Relaxed crystal structures

MnFe6Ge (P-6m2), relaxed in r2SCAN:
{"group": "P-6m2", "cell": {"a": 5.163, "c": 4.209}, "sites": [["Mn", "1a", 0, 0, 0], ["Fe", "3j", 0.507, 0.493, 0], ["Fe", "3k", 0.8251, 0.1749, 0.5], ["Ge", "1d", "1/3", "2/3", 0.5]]}

MnFe6Ge (Fm-3m), relaxed in r2SCAN:
{"group": "Fm-3m", "cell": {"a": 7.274}, "sites": [["Mn", "4a", 0, 0, 0], ["Ge", "4b", 0.5, 0.5, 0.5], ["Fe", "24d", 0, 0.25, 0.25]]}
